Relaxed structures: Co(0001) on TiC(001) (rock salt structure)

The metal film is strained to fit the substrate, and the learned potential PET-MAD placed it. DFT then relaxed the substrate's upper half and the film's two nearest planes, with the rest of the film rigid.

The substrate's slab alone (20 C and 20 Ti atoms), relaxed in r2SCAN+rVV10:
40
Lattice="3.0553 3.0553 0 -6.1106 9.1659 0 0 0 25.3414" pbc="T T F"
C 1.528 1.527 5.5
C -1.527 4.582 5.5
C 1.528 4.582 5.5
C -4.583 7.637 5.5
C -1.527 7.637 5.5
Ti 0 0 5.599
Ti 0 3.055 5.599
Ti -3.055 6.11 5.599
Ti 0 6.11 5.599
Ti -3.055 9.166 5.599
C 0 0 7.687
Ti 1.528 1.528 7.687
C 0 3.055 7.687
Ti -1.528 4.583 7.687
Ti 1.528 4.583 7.687
C -3.055 6.111 7.687
C 0 6.111 7.687
Ti -4.583 7.638 7.687
Ti -1.528 7.638 7.687
C -3.055 9.166 7.687
Ti 0 0 9.822
C 1.528 1.528 9.84
Ti 0 3.055 9.822
C -1.528 4.583 9.84
C 1.528 4.583 9.84
Ti -3.055 6.111 9.822
Ti 0 6.111 9.822
C -4.583 7.638 9.84
C -1.528 7.638 9.84
Ti -3.055 9.166 9.822
Ti 1.528 1.528 11.922
Ti -1.527 4.583 11.922
Ti 1.528 4.583 11.922
Ti -4.583 7.638 11.922
Ti -1.527 7.638 11.922
C -0.001 0.001 12.026
C -0.001 3.056 12.026
C -3.056 6.112 12.026
C -0.001 6.112 12.026
C -3.056 9.167 12.026

The strained film alone (36 Co atoms), relaxed in r2SCAN+rVV10:
36
Lattice="3.0553 3.0553 0 -6.1106 9.1659 0 0 0 25.3414" pbc="T T F"
Co 0.307 2.366 14.329
Co 2.683 3.045 14.329
Co -1.39 4.063 14.329
Co 0.986 4.742 14.329
Co -3.088 5.76 14.329
Co -0.711 6.44 14.329
Co -4.785 7.458 14.329
Co -2.409 8.137 14.329
Co -4.106 9.834 14.329
Co -0.689 1.37 16.263
Co 1.687 2.048 16.263
Co -0.01 3.746 16.263
Co -1.707 5.443 16.263
Co 0.669 6.122 16.263
Co -3.405 7.141 16.263
Co -1.028 7.82 16.263
Co -5.102 8.838 16.263
Co -2.726 9.517 16.263
Co 0.302 2.364 18.316
Co 2.678 3.043 18.316
Co -1.395 4.061 18.316
Co 0.981 4.74 18.316
Co -3.093 5.759 18.316
Co -0.716 6.438 18.316
Co -4.79 7.456 18.316
Co -2.414 8.135 18.316
Co -4.111 9.833 18.316
Co -0.716 1.346 20.32
Co 1.66 2.025 20.32
Co -0.037 3.722 20.32
Co -1.735 5.419 20.32
Co 0.642 6.098 20.32
Co -3.432 7.117 20.32
Co -1.056 7.796 20.32
Co -5.13 8.814 20.32
Co -2.753 9.493 20.32
